Relaxed structures: Zr2Co6B

In Zr2Co6B, one Co atom in 24 was replaced by Fe, Ni or Cu. All runs used one cell of 36 atoms, in which the atoms and the lattice relaxed.

Zr2Co6B (Fm-3m), spin-polarized, relaxed in r2SCAN:
{"group": "Fm-3m", "cell": {"a": 7.521}, "sites": [["B", "4a", 0, 0, 0], ["Co", "24e", 0, 0, 0.2607], ["Zr", "8c", 0.25, 0.25, 0.25]]}

Zr2Co6B (Fm-3m), spin-polarized, relaxed in HSE06 (doubtful):
{"group": "Fm-3m", "cell": {"a": 7.653}, "sites": [["B", "4a", 0, 0, 0], ["Co", "24e", 0, 0, 0.2577], ["Zr", "8c", 0.25, 0.25, 0.25]]}

Fe substituting for Co in Zr2Co6B (Fm-3m), 1 in 24, spin-polarized, relaxed in r2SCAN:
{"group": "P4mm", "cell": {"a": 7.529, "c": 7.527}, "sites": [["B", "1a", 0, 0, 0.9996], ["B", "1b", 0.5, 0.5, 0.0006], ["B", "2c", 0, 0.5, 0.5004], ["Co", "1a", 0, 0, 0.2604], ["Co", "1a", 0, 0, 0.7387], ["Co", "1b", 0.5, 0.5, 0.2613], ["Co", "2c", 0, 0.5, 0.2386], ["Co", "2c", 0, 0.5, 0.7612], ["Co", "4e", 0, 0.2392, 0.4997], ["Co", "4e", 0, 0.2608, 0.0005], ["Co", "4f", 0.2385, 0.5, 0.0013], ["Co", "4f", 0.2593, 0.5, 0.4987], ["Fe", "1b", 0.5, 0.5, 0.7386], ["Zr", "4d", 0.2497, 0.2497, 0.2506], ["Zr", "4d", 0.2502, 0.2502, 0.7493]]}

Fe substituting for Co in Zr2Co6B (Fm-3m), 1 in 24, spin-polarized, relaxed in PBEsol:
{"group": "P4mm", "cell": {"a": 7.46, "c": 7.471}, "sites": [["B", "1a", 0, 0, 0.9993], ["B", "1b", 0.5, 0.5, 0.001], ["B", "2c", 0, 0.5, 0.4998], ["Co", "1a", 0, 0, 0.2605], ["Co", "1a", 0, 0, 0.7381], ["Co", "1b", 0.5, 0.5, 0.2625], ["Co", "2c", 0, 0.5, 0.2389], ["Co", "2c", 0, 0.5, 0.7608], ["Co", "4e", 0, 0.2388, 0.4997], ["Co", "4e", 0, 0.2614, 0.0001], ["Co", "4f", 0.2386, 0.5, 0.0001], ["Co", "4f", 0.2613, 0.5, 0.5002], ["Fe", "1b", 0.5, 0.5, 0.7392], ["Zr", "4d", 0.2498, 0.2498, 0.2499], ["Zr", "4d", 0.2506, 0.2506, 0.7501]]}

Ni substituting for Co in Zr2Co6B (Fm-3m), 1 in 24, spin-polarized, relaxed in r2SCAN:
{"group": "P4mm", "cell": {"a": 7.527, "c": 7.508}, "sites": [["B", "1a", 0, 0, 0.0009], ["B", "1b", 0.5, 0.5, 0.002], ["B", "2c", 0, 0.5, 0.5004], ["Co", "1a", 0, 0, 0.261], ["Co", "1a", 0, 0, 0.7399], ["Co", "1b", 0.5, 0.5, 0.2603], ["Co", "2c", 0, 0.5, 0.2392], ["Co", "2c", 0, 0.5, 0.7611], ["Co", "4e", 0, 0.2395, 0.4997], ["Co", "4e", 0, 0.2603, 0.0001], ["Co", "4f", 0.2397, 0.5, 0.9991], ["Co", "4f", 0.2598, 0.5, 0.5003], ["Ni", "1b", 0.5, 0.5, 0.7394], ["Zr", "4d", 0.2482, 0.2482, 0.7495], ["Zr", "4d", 0.2507, 0.2507, 0.2501]]}

Ni substituting for Co in Zr2Co6B (Fm-3m), 1 in 24, spin-polarized, relaxed in PBEsol:
{"group": "P4mm", "cell": {"a": 7.476, "c": 7.461}, "sites": [["B", "1a", 0, 0, 0.0007], ["B", "1b", 0.5, 0.5, 0.0016], ["B", "2c", 0, 0.5, 0.5002], ["Co", "1a", 0, 0, 0.2614], ["Co", "1a", 0, 0, 0.7394], ["Co", "1b", 0.5, 0.5, 0.2614], ["Co", "2c", 0, 0.5, 0.2387], ["Co", "2c", 0, 0.5, 0.7615], ["Co", "4e", 0, 0.2391, 0.4999], ["Co", "4e", 0, 0.2609, 0.0001], ["Co", "4f", 0.2392, 0.5, 0.9995], ["Co", "4f", 0.2606, 0.5, 0.5001], ["Ni", "1b", 0.5, 0.5, 0.738], ["Zr", "4d", 0.2482, 0.2482, 0.7497], ["Zr", "4d", 0.2503, 0.2503, 0.2499]]}

Ni substituting for Co in Zr2Co6B (Fm-3m), 1 in 24, spin-polarized, relaxed in HSE06 (doubtful):
{"group": "P4mm", "cell": {"a": 7.618, "c": 7.817}, "sites": [["B", "1a", 0, 0, 0.9821], ["B", "1b", 0.5, 0.5, 0.9914], ["B", "2c", 0, 0.5, 0.5134], ["Co", "1a", 0, 0, 0.2362], ["Co", "1a", 0, 0, 0.7302], ["Co", "1b", 0.5, 0.5, 0.2413], ["Co", "2c", 0, 0.5, 0.2598], ["Co", "2c", 0, 0.5, 0.7657], ["Co", "4e", 0, 0.2401, 0.5006], ["Co", "4e", 0, 0.2596, 0.9984], ["Co", "4f", 0.2397, 0.5, 0.998], ["Co", "4f", 0.2653, 0.5, 0.5023], ["Ni", "1b", 0.5, 0.5, 0.7441], ["Zr", "4d", 0.2482, 0.2482, 0.7527], ["Zr", "4d", 0.2497, 0.2497, 0.2472]]}

Cu substituting for Co in Zr2Co6B (Fm-3m), 1 in 24, spin-polarized, relaxed in r2SCAN:
{"group": "P4mm", "cell": {"a": 7.55, "c": 7.478}, "sites": [["B", "1a", 0, 0, 0.0011], ["B", "1b", 0.5, 0.5, 0.0074], ["B", "2c", 0, 0.5, 0.5009], ["Co", "1a", 0, 0, 0.2615], ["Co", "1a", 0, 0, 0.7394], ["Co", "1b", 0.5, 0.5, 0.2647], ["Co", "2c", 0, 0.5, 0.2377], ["Co", "2c", 0, 0.5, 0.7622], ["Co", "4e", 0, 0.2399, 0.4988], ["Co", "4e", 0, 0.2595, 0.0007], ["Co", "4f", 0.2402, 0.5, 0.9984], ["Co", "4f", 0.2581, 0.5, 0.5005], ["Cu", "1b", 0.5, 0.5, 0.7347], ["Zr", "4d", 0.2453, 0.2453, 0.7489], ["Zr", "4d", 0.2508, 0.2508, 0.25]]}

Cu substituting for Co in Zr2Co6B (Fm-3m), 1 in 24, spin-polarized, relaxed in PBEsol:
{"group": "P4mm", "cell": {"a": 7.492, "c": 7.448}, "sites": [["B", "1a", 0, 0, 0.0012], ["B", "1b", 0.5, 0.5, 0.0068], ["B", "2c", 0, 0.5, 0.5003], ["Co", "1a", 0, 0, 0.2616], ["Co", "1a", 0, 0, 0.7396], ["Co", "1b", 0.5, 0.5, 0.265], ["Co", "2c", 0, 0.5, 0.2379], ["Co", "2c", 0, 0.5, 0.7619], ["Co", "4e", 0, 0.2395, 0.4991], ["Co", "4e", 0, 0.2607, 0.0006], ["Co", "4f", 0.2396, 0.5, 0.9988], ["Co", "4f", 0.2594, 0.5, 0.5002], ["Cu", "1b", 0.5, 0.5, 0.735], ["Zr", "4d", 0.2453, 0.2453, 0.7493], ["Zr", "4d", 0.2504, 0.2504, 0.2498]]}
